Relaxed surfaces of Al5Te2Pb2 (P4/m)

Miller indices refer to the conventional cell with roughly a = 6.4 Å, c = 16.4 Å. A slab's termination, or an adsorbate's site, needn't be the most stable one. Unless it was free, the lattice is the bulk crystal's, which may come from another functional.

A (001) slab (15 Al, 6 Pb and 6 Te atoms), relaxed in r2SCAN+rVV10 with the first 4 atoms held:
27
Lattice="6.348 0 0 0 6.348 0 0 0 28.0867" pbc="T T F"
Pb 3.174 0 14.253
Pb 0 3.174 14.253
Te 3.174 3.174 14.3
Te 0 0 14.382
Al 4.45 0.653 7.364
Al 0.653 1.898 7.364
Al 3.174 3.174 7.352
Al 5.695 4.45 7.364
Al 1.898 5.695 7.364
Al 0 0 9.38
Al 2.553 1.27 9.384
Al 5.078 2.553 9.384
Al 1.27 3.795 9.384
Al 3.795 5.078 9.384
Al 4.425 0.59 11.348
Al 0.59 1.923 11.348
Al 5.758 4.425 11.348
Al 1.923 5.758 11.348
Al 3.174 3.174 11.492
Te 3.174 0 17.582
Te 0 3.174 17.582
Pb 0 0 17.706
Pb 3.174 3.174 17.839
Pb 3.174 0 20.66
Pb 0 3.174 20.66
Te 0 0 20.906
Te 3.174 3.174 20.92
